Relaxed structures: Cmcm BaPd(010) on Pnma CoB(110)

6 cells of BaPd(010) on 5 of CoB(110), with [10-2] along [1-1-2]; the film is strained by −0.7% and −4.5% in the plane and +4.1% along its normal. The learned potential PET-MAD placed the film on the substrate, for up to three pairs of terminations. DFT then relaxed up to 6 Å on each side of the interface, with the rest of the substrate held and the rest of the film rigid, and the same atoms of each slab alone.

The interface (80 B, 24 Ba, 80 Co and 24 Pd atoms), relaxed in r2SCAN+rVV10:
208
Lattice="-7.7599 5.9427 0 -3.88 -11.8854 0 0 0 34.56" pbc="T T F"
B -10.247 -5.838 6.729
B -6.367 -5.838 6.729
B -2.487 -5.838 6.729
B -6.367 0.105 6.729
B -2.487 0.105 6.729
Co -8.246 -6.405 7.054
Co -4.366 -6.405 7.054
Co -8.246 -0.463 7.054
Co -4.366 -0.463 7.054
Co -0.486 -0.463 7.054
Co -3.358 -10.127 7.478
Co -7.238 -4.184 7.478
Co -3.358 -4.184 7.478
Co -7.238 1.758 7.478
Co -3.358 1.758 7.478
B -5.308 -10.669 7.574
B -9.187 -4.726 7.574
B -5.308 -4.726 7.574
B -9.187 1.217 7.574
B -5.308 1.217 7.574
B -7.275 -8.132 7.783
B -3.395 -8.132 7.783
B -7.275 -2.189 7.783
B -3.395 -2.189 7.783
B -7.275 3.754 7.783
Co -5.333 -8.74 8.23
Co -9.213 -2.797 8.23
Co -5.333 -2.797 8.23
Co -1.453 -2.797 8.23
Co -5.333 3.146 8.23
Co -10.199 -6.439 8.643
Co -6.319 -6.439 8.643
Co -2.439 -6.439 8.643
Co -6.319 -0.497 8.643
Co -2.439 -0.497 8.643
B -8.257 -7.066 8.93
B -4.377 -7.066 8.93
B -8.257 -1.124 8.93
B -4.377 -1.124 8.93
B -0.497 -1.124 8.93
B -10.162 -4.391 9.169
B -6.282 -4.391 9.169
B -2.402 -4.391 9.169
B -6.282 1.551 9.169
B -2.402 1.551 9.169
Co -4.381 -10.991 9.568
Co -8.261 -5.049 9.568
Co -4.381 -5.049 9.568
Co -8.261 0.894 9.568
Co -4.381 0.894 9.568
Co -7.278 -8.618 9.888
Co -3.398 -8.618 9.888
Co -7.278 -2.675 9.888
Co -3.398 -2.675 9.888
Co -7.278 3.268 9.888
B -5.337 -9.253 10.255
B -9.217 -3.311 10.255
B -5.337 -3.311 10.255
B -1.457 -3.311 10.255
B -5.337 2.632 10.255
B -7.291 -6.615 10.456
B -3.411 -6.615 10.456
B -7.291 -0.673 10.456
B -3.411 -0.673 10.456
B -7.291 5.27 10.456
Co -9.219 -7.253 10.847
Co -5.338 -7.253 10.847
Co -9.218 -1.311 10.847
Co -5.338 -1.311 10.847
Co -1.459 -1.311 10.847
Co -10.186 -4.893 11.196
Co -6.306 -4.893 11.196
Co -2.426 -4.893 11.196
Co -6.306 1.05 11.196
Co -2.426 1.05 11.196
B -4.367 -11.495 11.578
B -8.247 -5.552 11.578
B -4.367 -5.552 11.578
B -8.247 0.391 11.578
B -4.367 0.391 11.578
B -6.307 -8.809 11.748
B -10.187 -2.866 11.748
B -6.307 -2.866 11.748
B -2.427 -2.866 11.748
B -6.307 3.077 11.748
Co -4.379 -9.447 12.13
Co -8.255 -3.503 12.125
Co -4.378 -3.5 12.125
Co -8.257 2.445 12.123
Co -4.376 2.442 12.13
Co -7.275 -7.108 12.527
Co -3.387 -7.103 12.512
Co -7.269 -1.167 12.523
Co -3.385 -1.16 12.534
Co -7.273 4.779 12.531
B -9.215 -7.744 12.904
B -5.341 -7.737 12.882
B -9.213 -1.8 12.894
B -5.32 -1.803 12.902
B -1.457 -1.798 12.908
B -7.277 -5.069 13.05
B -7.271 0.877 13.038
B -11.158 -5.075 13.054
B -3.396 -5.063 13.05
B -3.387 0.88 13.055
Co -5.33 -5.703 13.442
Co -9.216 0.238 13.443
Co -5.325 0.239 13.433
Co -9.215 -5.72 13.455
Co -1.454 0.224 13.46
Co -6.327 -9.285 13.819
Co -10.207 -3.356 13.791
Co -6.33 -3.348 13.804
Co -2.456 -3.344 13.794
Co -6.328 2.596 13.799
B -8.242 1.95 14.148
B -4.364 -9.95 14.172
B -8.249 -4.004 14.164
B -4.362 -3.987 14.174
B -4.355 1.95 14.176
B -6.303 -7.261 14.392
B -2.426 -7.275 14.391
B -6.291 -1.325 14.377
B -6.308 4.601 14.421
B -2.422 -1.349 14.456
Co -4.37 -7.902 14.722
Co -8.256 -7.914 14.813
Co -8.27 -1.968 14.779
Co -4.353 -1.973 14.817
Co -8.265 3.97 14.801
Co -7.276 0.342 15.049
Co -11.168 -5.607 15.083
Co -7.282 -5.607 15.077
Co -3.412 -5.598 15.074
Co -3.401 0.345 15.072
B -5.353 -6.179 15.55
B -9.246 -0.244 15.524
B -5.351 -0.233 15.516
B -9.245 -6.19 15.552
B -1.486 -0.257 15.578
B -3.381 -9.611 15.72
B -7.259 -3.649 15.691
B -3.382 -3.627 15.725
B -7.256 2.281 15.696
B -3.376 2.287 15.766
Co -9.185 -4.209 15.923
Co -5.308 -4.197 15.925
Co -1.424 -4.218 15.873
Co -5.307 1.743 15.909
Co -5.305 -10.171 15.963
Co -6.255 -7.936 16.31
Co -10.194 -1.974 16.328
Co -6.29 -1.954 16.269
Co -2.386 -2.012 16.439
Co -6.295 3.951 16.354
B -4.359 -8.494 16.633
B -8.217 -2.632 16.776
B -8.237 3.292 16.759
B -4.369 3.339 16.819
B -4.379 -2.655 16.884
Ba -7.478 0.081 18.094
Ba -11.326 -5.799 18.2
Ba -7.582 -5.598 18.207
Ba -3.493 -5.578 18.179
Ba -3.694 0.314 18.178
Pd -9.318 -3.038 18.541
Pd -6.002 -2.954 18.503
Pd -5.448 2.969 18.645
Pd -8.448 3.076 18.791
Pd -3.41 -2.542 18.942
Ba -5.69 -8.566 19.176
Pd -3.012 -8.211 20.666
Pd -1.714 -1.097 20.688
Pd -6.813 1.346 20.72
Pd -9.582 -4.746 20.845
Pd -5.196 -3.547 20.953
Pd -4.072 2.506 21.032
Pd -4.397 -6.096 21.19
Ba -7.951 -2.12 21.365
Ba -6.61 4.117 21.584
Ba -2.216 -4.106 21.68
Ba -4.488 -0.473 21.788
Ba -4.672 -10.172 22.135
Ba -7.001 -6.215 22.066
Ba -7.464 -9.111 24.484
Ba -3.584 -7.13 24.484
Ba -9.404 -5.149 24.484
Ba -5.524 -3.168 24.484
Ba -1.644 -1.188 24.484
Ba -7.464 0.793 24.484
Pd -4.548 -10.095 25.327
Pd -6.488 -6.134 25.327
Pd -2.608 -4.153 25.327
Pd -8.428 -2.172 25.327
Pd -4.548 -0.191 25.327
Pd -6.488 3.771 25.327
Pd -5.526 -8.12 26.951
Pd -11.346 -6.139 26.951
Pd -7.466 -4.158 26.951
Pd -3.586 -2.177 26.951
Pd -9.406 -0.196 26.951
Pd -5.526 1.785 26.951
Ba -8.434 -7.128 27.928
Ba -4.554 -5.147 27.928
Ba -10.374 -3.166 27.928
Ba -6.494 -1.185 27.928
Ba -2.614 0.796 27.928
Ba -8.434 2.777 27.928

The strained slab of Cmcm BaPd(010) alone (24 Ba and 24 Pd atoms), relaxed in r2SCAN+rVV10:
48
Lattice="-7.7599 5.9427 0 -3.88 -11.8854 0 0 0 23.04" pbc="T T F"
Ba -5.494 -8.16 6.737
Ba -11.312 -6.175 6.734
Ba -7.434 -4.2 6.74
Ba -3.553 -2.215 6.739
Ba -9.374 -0.232 6.736
Ba -5.492 1.745 6.739
Pd -8.409 -7.17 7.718
Pd -4.534 -5.18 7.714
Pd -10.347 -3.206 7.718
Pd -6.464 -1.227 7.723
Pd -2.586 0.759 7.714
Pd -8.405 2.737 7.719
Pd -7.433 -9.148 9.346
Pd -3.557 -7.162 9.333
Pd -9.372 -5.186 9.345
Pd -5.493 -3.207 9.345
Pd -1.608 -1.221 9.338
Pd -7.434 0.755 9.342
Ba -4.522 -10.141 10.178
Ba -6.467 -6.184 10.182
Ba -2.584 -4.201 10.178
Ba -8.405 -2.218 10.174
Ba -4.522 -0.241 10.179
Ba -6.464 3.723 10.177
Ba -7.434 -9.157 12.862
Ba -3.554 -7.176 12.862
Ba -9.374 -5.195 12.862
Ba -5.494 -3.214 12.862
Ba -1.614 -1.233 12.862
Ba -7.434 0.748 12.862
Pd -4.519 -10.141 13.705
Pd -6.459 -6.179 13.705
Pd -2.579 -4.198 13.705
Pd -8.399 -2.217 13.705
Pd -4.519 -0.237 13.705
Pd -6.459 3.725 13.705
Pd -5.496 -8.165 15.328
Pd -11.316 -6.184 15.328
Pd -7.436 -4.203 15.328
Pd -3.556 -2.223 15.328
Pd -9.376 -0.242 15.328
Pd -5.496 1.739 15.328
Ba -8.404 -7.173 16.306
Ba -4.524 -5.192 16.306
Ba -10.344 -3.212 16.306
Ba -6.464 -1.231 16.306
Ba -2.584 0.75 16.306
Ba -8.404 2.731 16.306

The interface (80 B, 24 Ba, 80 Co and 24 Pd atoms), relaxed in r2SCAN+rVV10:
208
Lattice="-7.7599 5.9427 0 -3.88 -11.8854 0 0 0 34.56" pbc="T T F"
Co -6.282 -7.864 6.755
Co -10.162 -1.922 6.755
Co -6.282 -1.922 6.755
Co -2.402 -1.922 6.755
Co -6.282 4.021 6.755
B -8.215 -8.459 6.922
B -4.335 -8.459 6.922
B -8.215 -2.516 6.922
B -4.335 -2.516 6.922
B -8.215 3.427 6.922
B -10.219 -5.937 7.103
B -6.339 -5.937 7.103
B -2.459 -5.937 7.103
B -6.339 0.005 7.103
B -2.459 0.005 7.103
Co -8.247 -6.51 7.523
Co -4.367 -6.51 7.523
Co -8.247 -0.567 7.523
Co -4.367 -0.567 7.523
Co -0.487 -0.567 7.523
Co -3.383 -10.163 7.795
Co -7.263 -4.22 7.795
Co -3.383 -4.22 7.795
Co -7.263 1.722 7.795
Co -3.383 1.722 7.795
B -5.339 -10.754 8.024
B -9.219 -4.811 8.024
B -5.339 -4.811 8.024
B -9.219 1.132 8.024
B -5.339 1.132 8.024
B -7.258 -8.16 8.396
B -3.378 -8.16 8.396
B -7.258 -2.217 8.396
B -3.378 -2.217 8.396
B -7.258 3.726 8.396
Co -5.306 -8.814 8.747
Co -9.185 -2.872 8.747
Co -5.306 -2.872 8.747
Co -1.426 -2.872 8.747
Co -5.306 3.071 8.747
Co -10.182 -6.406 9.149
Co -6.302 -6.406 9.149
Co -2.422 -6.406 9.149
Co -6.302 -0.464 9.149
Co -2.422 -0.464 9.149
B -8.233 -7.05 9.486
B -4.353 -7.05 9.486
B -8.233 -1.107 9.486
B -4.353 -1.107 9.486
B -0.473 -1.107 9.486
B -10.188 -4.407 9.631
B -6.308 -4.407 9.631
B -2.428 -4.407 9.631
B -6.308 1.536 9.631
B -2.428 1.536 9.631
Co -4.373 -10.979 10.033
Co -8.253 -5.036 10.033
Co -4.373 -5.036 10.033
Co -8.253 0.907 10.033
Co -4.373 0.907 10.033
Co -7.276 -8.636 10.409
Co -3.396 -8.636 10.409
Co -7.276 -2.694 10.409
Co -3.396 -2.694 10.409
Co -7.276 3.249 10.409
B -5.348 -9.292 10.786
B -9.227 -3.349 10.786
B -5.347 -3.349 10.786
B -1.468 -3.349 10.786
B -5.348 2.594 10.786
B -7.279 -6.603 10.967
B -3.399 -6.603 10.967
B -7.279 -0.661 10.967
B -3.399 -0.661 10.967
B -7.279 5.282 10.967
Co -9.206 -7.25 11.33
Co -5.326 -7.25 11.33
Co -9.206 -1.307 11.33
Co -5.326 -1.307 11.33
Co -1.446 -1.307 11.33
Co -10.194 -4.918 11.71
Co -6.314 -4.918 11.71
Co -2.434 -4.918 11.71
Co -6.314 1.025 11.71
Co -2.434 1.025 11.71
B -4.374 -11.492 12.091
B -8.254 -5.546 12.078
B -4.371 -5.544 12.076
B -8.245 0.407 12.069
B -4.368 0.401 12.079
B -6.313 -8.798 12.264
B -10.199 -2.859 12.259
B -6.314 -2.855 12.254
B -2.433 -2.858 12.268
B -6.314 3.09 12.268
Co -4.388 -9.443 12.64
Co -8.264 -3.492 12.631
Co -4.378 -3.493 12.643
Co -8.266 2.453 12.648
Co -4.383 2.45 12.642
Co -7.268 -7.103 13.038
Co -3.392 -7.107 13.021
Co -7.262 -1.152 13.021
Co -3.384 -1.157 13.027
Co -7.268 4.78 13.043
B -9.213 -7.741 13.435
B -5.338 -7.742 13.419
B -9.224 -1.8 13.404
B -5.346 -1.797 13.405
B -1.467 -1.8 13.426
B -7.285 -5.068 13.541
B -3.401 -5.075 13.547
B -11.165 -5.068 13.561
B -7.277 0.883 13.551
B -3.394 0.87 13.559
Co -9.216 -5.717 13.926
Co -5.33 -5.72 13.921
Co -9.213 0.234 13.888
Co -5.324 0.226 13.919
Co -1.457 0.221 13.957
Co -6.333 -9.274 14.331
Co -2.446 -3.357 14.343
Co -10.236 -3.321 14.316
Co -6.341 -3.344 14.312
Co -6.351 2.624 14.33
B -4.388 -9.908 14.687
B -8.289 -3.97 14.655
B -4.392 -3.989 14.667
B -8.294 1.949 14.704
B -4.378 1.986 14.654
B -6.301 -7.303 15.008
B -2.427 -7.302 14.986
B -6.306 -1.395 15.013
B -2.433 -1.377 15.016
B -6.298 4.589 15.017
Co -8.274 -1.955 15.246
Co -8.257 -7.914 15.344
Co -4.385 -7.906 15.294
Co -4.385 -2 15.257
Co -8.279 3.969 15.303
Co -7.282 -5.601 15.527
Co -7.277 0.323 15.529
Co -11.159 -5.594 15.558
Co -3.395 -5.618 15.562
Co -3.42 0.329 15.576
B -9.177 -0.182 15.849
B -5.317 -6.17 15.947
B -5.321 -0.275 15.925
B -9.171 -6.172 15.963
B -1.455 -0.272 16.003
B -7.315 -3.581 16.11
B -3.44 -9.547 16.198
B -3.431 -3.707 16.159
B -7.335 2.276 16.171
B -3.435 2.271 16.159
Co -5.382 1.694 16.319
Co -5.391 -10.231 16.388
Co -9.255 -4.226 16.367
Co -5.407 -4.249 16.361
Co -1.497 -4.248 16.518
Pd -3.703 -4.826 18.179
Pd -3.474 -10.068 18.284
Ba -5.845 -8.016 18.303
Ba -3.555 -1.832 18.314
Ba -9.414 -1.445 18.328
Ba -7.218 4.615 18.256
Ba -7.505 -4.931 18.655
Pd -2.281 0.786 18.689
Ba -5.896 1.111 18.733
Pd -8.906 1.881 19.131
Pd -6.467 -2.008 19.888
Pd -8.688 -7.49 20.475
Pd -9.887 -5.097 20.508
Pd -5.232 -4.279 20.514
Pd -3.455 -8.49 20.744
Pd -3.644 1.976 20.797
Pd -1.7 -2.129 21.019
Pd -7.628 0.075 21.095
Ba -2.718 -5.104 21.626
Ba -4.795 -11.032 21.658
Ba -4.532 -1.009 21.934
Ba -6.284 -6.978 21.951
Ba -8.433 -2.989 22.006
Ba -6.745 2.89 22.048
Ba -3.644 -7.996 24.552
Ba -9.464 -6.015 24.552
Ba -5.584 -4.034 24.552
Ba -1.704 -2.053 24.552
Ba -7.524 -0.072 24.552
Ba -3.644 1.909 24.552
Pd -4.609 -10.961 25.395
Pd -6.549 -6.999 25.395
Pd -2.669 -5.018 25.395
Pd -8.489 -3.038 25.395
Pd -4.609 -1.057 25.395
Pd -6.549 2.905 25.395
Pd -5.586 -8.985 27.019
Pd -7.526 -5.024 27.019
Pd -3.646 -3.043 27.019
Pd -9.466 -1.062 27.019
Pd -5.586 0.919 27.019
Pd -7.526 4.881 27.019
Ba -8.494 -7.994 27.996
Ba -4.614 -6.013 27.996
Ba -10.434 -4.032 27.996
Ba -6.554 -2.051 27.996
Ba -2.674 -0.07 27.996
Ba -8.494 1.911 27.996
